Relaxed structures: P4/mbm Nb3B2(111) on P4/mbm Ta3B2(111)

1 cell of Nb3B2(111) on 1 of Ta3B2(111), with [10-1] along [01-1]; the film is strained by −0.4% and −0.4% in the plane and +0.4% along its normal. The learned potential PET-MAD placed the film on the substrate, for up to three pairs of terminations. DFT then relaxed up to 6 Å on each side of the interface, with the rest of the substrate held and the rest of the film rigid, and the same atoms of each slab alone.

The interface (40 B, 30 Nb and 30 Ta atoms), relaxed in r2SCAN+rVV10:
100
Lattice="6.987 0 0 -1.54 6.8151 0 0 0 40.32" pbc="T T F"
B 1.285 0.688 7.425
B 2.336 2.003 7.425
Ta 0.187 2.644 7.704
B 5.305 4.142 7.923
Ta 4.549 1.834 8.336
Ta 0.401 5.384 8.335
Ta 2.898 4.025 8.478
Ta 4.882 6.507 8.48
B 2.554 6.337 9.237
Ta 2.133 1.087 9.554
B -0.258 1.759 9.801
B 0.952 3.273 9.8
Ta 5.626 3.879 10.223
B 3.688 5.428 10.364
Ta 4.821 0.919 11.104
Ta 3.09 3.121 11.097
Ta 1.349 5.317 11.103
Ta -1.18 6.52 11.098
B 2.5 0.792 11.886
Ta 0.553 2.35 12.047
B 5.212 2.998 12.426
B -0.592 4.478 12.426
Ta 4.067 5.126 12.807
B 2.132 6.673 12.996
Ta 5.803 0.946 13.737
Ta 3.276 2.155 13.737
Ta 1.54 4.353 13.737
Ta -0.196 6.552 13.737
B 0.945 2.037 14.475
Ta 5.995 3.585 14.666
B 3.669 4.235 15.042
B 4.848 5.711 15.042
Ta 2.522 6.361 15.433
B 2.125 1.093 15.608
Ta -0.203 0.977 16.355
Ta 4.257 2.181 16.357
Ta 1.726 3.39 16.355
Ta -0.006 5.59 16.358
B -0.599 3.271 17.096
Ta 4.449 4.82 17.284
B 4.847 0.129 17.67
B 2.126 5.467 17.67
Ta 2.517 0.78 18.046
B 0.578 2.33 18.227
Ta 6.978 0.01 18.984
Ta 5.237 2.208 18.978
Ta 2.712 3.414 18.984
Ta 0.184 4.628 18.978
B 4.846 4.503 19.714
Ta 2.906 6.054 19.911
B 3.297 1.351 20.275
B 0.592 6.708 20.275
Nb 0.968 2.018 20.673
B 6.011 3.571 20.835
Nb 5.438 1.24 21.611
Nb 3.696 3.437 21.604
Nb 1.172 4.645 21.611
Nb 5.632 5.86 21.604
B 3.319 5.724 22.362
Nb 2.915 0.462 22.539
B 0.6 1.132 22.926
B 1.751 2.572 22.926
Nb -0.569 3.246 23.306
B 4.472 4.802 23.476
Nb 5.64 0.277 24.244
Nb 3.898 2.468 24.24
Nb 2.156 4.66 24.244
Nb -0.365 5.876 24.24
B 3.324 0.136 25.005
Nb 1.382 1.687 25.179
B 6.05 2.362 25.556
B 0.213 3.8 25.556
Nb 4.883 4.474 25.932
B 2.932 6.033 26.114
Nb 6.627 0.289 26.875
Nb 4.107 1.505 26.875
Nb 2.362 3.694 26.875
Nb 0.62 5.885 26.875
B 1.794 1.358 27.639
Nb -0.161 2.92 27.806
B 4.503 3.597 28.181
B 5.654 5.036 28.18
Nb 3.335 5.711 28.566
B 2.931 0.45 28.751
Nb 0.606 0.317 29.504
Nb 5.061 1.531 29.526
Nb 2.548 2.746 29.503
Nb 0.805 4.946 29.525
B 0.222 2.616 30.235
Nb 5.269 4.166 30.384
B 2.964 4.812 30.834
B 4.131 6.273 30.835
Nb 3.335 0.128 31.142
B 1.348 1.718 31.358
Nb 6.05 1.597 32.06
Nb 0.959 3.97 32.059
Nb 3.517 2.776 32.258
Nb -0.75 6.184 32.255
B 5.617 3.889 32.756
Nb 3.809 5.337 32.92

The strained slab of P4/mbm Nb3B2(111) alone (20 B and 30 Nb atoms), relaxed in r2SCAN+rVV10:
50
Lattice="6.987 0 0 -1.54 6.8151 0 0 0 25.6" pbc="T T F"
B 2.027 0.101 6.568
B 3.07 1.406 6.568
Nb 0.918 2.058 6.875
B 6.027 3.557 7.1
Nb 5.303 1.227 7.538
Nb 1.154 4.778 7.538
Nb 3.667 3.41 7.689
Nb 5.651 5.893 7.689
B 3.33 5.714 8.457
Nb 2.916 0.46 8.725
B 0.536 1.16 8.99
B 1.708 2.627 8.99
Nb -0.598 3.269 9.416
B 4.454 4.815 9.555
Nb 5.612 0.293 10.316
Nb 3.87 2.487 10.306
Nb 2.133 4.683 10.316
Nb -0.391 5.897 10.306
B 3.299 0.154 11.108
Nb 1.347 1.714 11.262
B 6.018 2.381 11.639
B 0.186 3.826 11.639
Nb 4.85 4.5 12.016
B 2.899 6.058 12.197
Nb 6.593 0.315 12.958
Nb 4.073 1.531 12.959
Nb 2.328 3.72 12.958
Nb 0.586 5.91 12.958
B 1.761 1.384 13.723
Nb -0.194 2.946 13.889
B 4.47 3.623 14.265
B 5.62 5.062 14.264
Nb 3.302 5.737 14.65
B 2.898 0.476 14.834
Nb 0.572 0.343 15.588
Nb 5.028 1.557 15.609
Nb 2.514 2.772 15.587
Nb 0.772 4.972 15.608
B 0.188 2.641 16.319
Nb 5.235 4.191 16.467
B 2.93 4.837 16.918
B 4.097 6.298 16.918
Nb 3.302 0.153 17.226
B 1.314 1.743 17.441
Nb 6.016 1.622 18.143
Nb 0.925 3.995 18.142
Nb 3.484 2.802 18.341
Nb -0.783 6.21 18.338
B 5.583 3.915 18.839
Nb 3.775 5.363 19.003

The interface (40 B, 30 Nb and 30 Ta atoms), relaxed in r2SCAN+rVV10:
100
Lattice="6.987 0 0 -1.54 6.8151 0 0 0 40.32" pbc="T T F"
Ta 1.685 1.448 7.426
B -0.153 2.915 7.563
Ta 6.167 0.615 8.062
Ta 1.941 4.073 8.062
Ta 4.478 2.848 8.238
Ta -0.608 5.222 8.238
B 4.065 5.128 8.906
Ta 2.096 6.702 9.146
B 1.284 0.523 9.482
B 2.497 2.04 9.483
Ta 0.182 2.645 9.92
B 5.226 4.198 10.073
Ta 4.631 1.879 10.78
Ta 2.894 4.086 10.79
Ta 0.371 5.291 10.78
Ta 4.823 6.498 10.79
B 2.496 6.381 11.54
Ta 2.096 1.116 11.731
B -0.233 1.759 12.116
B 0.958 3.246 12.116
Ta 5.611 3.892 12.495
B 3.671 5.442 12.677
Ta 4.816 0.924 13.419
Ta 3.08 3.123 13.419
Ta 1.344 5.321 13.419
Ta -1.183 6.53 13.419
B 2.489 0.803 14.16
Ta 0.553 2.35 14.349
B 5.209 3.002 14.729
B -0.596 4.48 14.729
Ta 4.064 5.128 15.114
B 2.128 6.676 15.291
Ta 5.798 0.949 16.039
Ta 3.269 2.157 16.038
Ta 1.536 4.357 16.039
Ta -0.2 6.558 16.038
B 0.943 2.038 16.781
Ta 5.992 3.587 16.965
B 3.668 4.234 17.351
B 4.848 5.711 17.351
Ta 2.519 6.362 17.728
B 2.12 1.098 17.907
Ta -0.208 0.974 18.662
Ta 4.254 2.181 18.667
Ta 1.727 3.395 18.662
Ta -0.007 5.592 18.668
B -0.599 3.271 19.397
Ta 4.447 4.821 19.593
B 4.838 0.119 19.958
B 2.133 5.476 19.958
Nb 2.509 0.786 20.354
B 0.566 2.339 20.517
Nb 6.978 0.008 21.293
Nb 5.238 2.203 21.288
Nb 2.713 3.413 21.293
Nb 0.188 4.627 21.288
B 4.86 4.491 22.043
Nb 2.914 6.046 22.219
B 3.291 1.34 22.607
B 0.601 6.716 22.607
Nb 0.972 2.014 22.987
B 6.011 3.571 23.16
Nb 5.439 1.237 23.922
Nb 3.697 3.429 23.925
Nb 1.175 4.644 23.922
Nb 5.64 5.859 23.925
B 3.323 5.72 24.687
Nb 2.92 0.457 24.861
B 0.603 1.133 25.242
B 1.75 2.568 25.242
Nb -0.569 3.246 25.612
B 4.474 4.8 25.794
Nb 5.645 0.276 26.555
Nb 3.9 2.465 26.555
Nb 2.158 4.655 26.555
Nb -0.362 5.875 26.555
B 3.332 0.128 27.319
Nb 1.381 1.688 27.497
B 6.05 2.359 27.876
B 0.215 3.8 27.875
Nb 4.877 4.478 28.244
B 2.928 6.037 28.402
Nb 6.613 0.302 29.212
Nb 4.094 1.512 29.186
Nb 2.346 3.703 29.21
Nb 0.61 5.895 29.187
B 1.76 1.387 29.95
Nb -0.174 2.93 30.091
B 4.505 3.568 30.511
B 5.683 5.042 30.511
Nb 3.313 5.727 30.76
B 2.877 0.495 31.038
Nb 0.565 0.306 31.836
Nb 2.549 2.787 31.837
Nb 5.059 1.439 31.999
Nb 0.897 4.976 31.995
B 0.171 2.656 32.414
Nb 5.281 4.162 32.633
B 3.125 4.805 32.919
B 4.164 6.115 32.917

The strained slab of P4/mbm Nb3B2(111) alone (20 B and 30 Nb atoms), relaxed in r2SCAN+rVV10:
50
Lattice="6.987 0 0 -1.54 6.8151 0 0 0 25.6" pbc="T T F"
Nb 2.371 0.894 6.592
B 0.578 2.327 6.762
Nb 6.933 0.003 7.275
Nb 2.706 3.455 7.275
Nb 5.261 2.23 7.451
Nb 0.165 4.596 7.451
B 4.857 4.492 8.146
Nb 2.901 6.055 8.364
B 3.257 1.391 8.66
B 0.541 6.735 8.659
Nb 0.949 2.03 9.125
B 6.001 3.577 9.27
Nb 5.405 1.247 9.991
Nb 3.678 3.453 10.003
Nb 1.155 4.672 9.991
Nb 5.609 5.871 10.003
B 3.303 5.734 10.773
Nb 2.886 0.482 10.939
B 0.57 1.147 11.333
B 1.727 2.595 11.333
Nb -0.592 3.262 11.709
B 4.448 4.818 11.885
Nb 5.611 0.3 12.641
Nb 3.866 2.49 12.64
Nb 2.124 4.68 12.64
Nb -0.396 5.899 12.64
B 3.298 0.153 13.405
Nb 1.347 1.712 13.582
B 6.016 2.384 13.961
B 0.18 3.825 13.96
Nb 4.843 4.503 14.329
B 2.894 6.061 14.487
Nb 6.579 0.327 15.297
Nb 4.06 1.537 15.271
Nb 2.312 3.728 15.295
Nb 0.576 5.92 15.272
B 1.726 1.412 16.035
Nb -0.208 2.955 16.176
B 4.471 3.593 16.596
B 5.649 5.067 16.596
Nb 3.279 5.752 16.846
B 2.843 0.52 17.123
Nb 0.531 0.331 17.922
Nb 2.514 2.812 17.923
Nb 5.025 1.464 18.084
Nb 0.863 5.001 18.08
B 0.137 2.681 18.5
Nb 5.246 4.186 18.718
B 3.091 4.829 19.004
B 4.13 6.14 19.002

The interface (40 B, 30 Nb and 30 Ta atoms), relaxed in r2SCAN+rVV10:
100
Lattice="6.987 0 0 -1.54 6.8151 0 0 0 40.32" pbc="T T F"
Ta 2.043 6.745 7.199
B 1.408 0.568 7.586
B 2.482 1.911 7.585
Ta 0.262 2.588 7.896
B 5.293 4.149 8.116
Ta 4.624 1.918 8.633
Ta 0.334 5.294 8.636
Ta 2.879 4.076 8.657
Ta 4.832 6.516 8.66
B 2.492 6.385 9.438
Ta 2.127 1.092 9.76
B -0.238 1.749 10.027
B 0.967 3.254 10.027
Ta 5.627 3.878 10.441
B 3.678 5.437 10.565
Ta 4.819 0.92 11.336
Ta 3.091 3.129 11.312
Ta 1.348 5.32 11.336
Ta -1.187 6.519 11.314
B 2.496 0.796 12.106
Ta 0.558 2.346 12.271
B 5.212 2.998 12.647
B -0.592 4.478 12.647
Ta 4.067 5.126 13.028
B 2.132 6.673 13.217
Ta 5.803 0.946 13.958
Ta 3.276 2.155 13.958
Ta 1.54 4.353 13.958
Ta -0.196 6.552 13.958
B 0.949 2.033 14.706
Ta 5.996 3.584 14.889
B 3.671 4.237 15.26
B 4.846 5.708 15.26
Ta 2.526 6.357 15.639
B 2.127 1.092 15.847
Ta -0.206 0.973 16.589
Ta 4.255 2.183 16.58
Ta 1.729 3.394 16.589
Ta -0.008 5.592 16.58
B -0.582 3.257 17.322
Ta 4.461 4.811 17.497
B 4.84 0.114 17.849
B 2.139 5.477 17.849
Ta 2.548 0.756 18.292
B 0.598 2.314 18.462
Ta 5.229 2.196 19.191
Ta 2.745 3.501 19.234
Ta 0.194 4.639 19.191
Ta 5.361 6.774 19.234
B 4.909 4.453 19.936
B 3.245 1.386 20.499
B 0.547 6.752 20.5
Nb 0.965 2.021 20.888
B 6.036 3.552 21.066
Nb 5.408 1.144 21.776
Nb 3.725 3.403 21.838
Nb 1.26 4.696 21.776
Nb -1.315 5.839 21.838
B 3.352 5.698 22.661
Nb 2.922 0.457 22.775
B 0.59 1.137 23.123
B 1.745 2.581 23.123
Nb -0.554 3.235 23.52
B 4.494 4.785 23.71
Nb 5.66 0.264 24.463
Nb 3.916 2.452 24.451
Nb 2.174 4.644 24.463
Nb -0.345 5.863 24.451
B 3.339 0.124 25.226
Nb 1.394 1.678 25.387
B 6.063 2.352 25.771
B 0.226 3.79 25.771
Nb 4.896 4.464 26.149
B 2.946 6.023 26.331
Nb 6.64 0.279 27.092
Nb 4.12 1.495 27.092
Nb 2.375 3.684 27.092
Nb 0.633 5.875 27.092
B 1.808 1.348 27.856
Nb -0.148 2.91 28.023
B 4.517 3.587 28.398
B 5.667 5.026 28.398
Nb 3.349 5.701 28.783
B 2.945 0.44 28.968
Nb 0.619 0.307 29.721
Nb 5.075 1.521 29.743
Nb 2.561 2.736 29.72
Nb 0.819 4.936 29.742
B 0.235 2.606 30.452
Nb 5.282 4.156 30.601
B 2.977 4.802 31.051
B 4.144 6.263 31.052
Nb 3.349 0.117 31.359
B 1.361 1.708 31.575
Nb 6.063 1.587 32.277
Nb 0.972 3.96 32.276
Nb 3.53 2.766 32.475
Nb -0.736 6.174 32.472
B 5.63 3.879 32.973
Nb 3.822 5.327 33.137
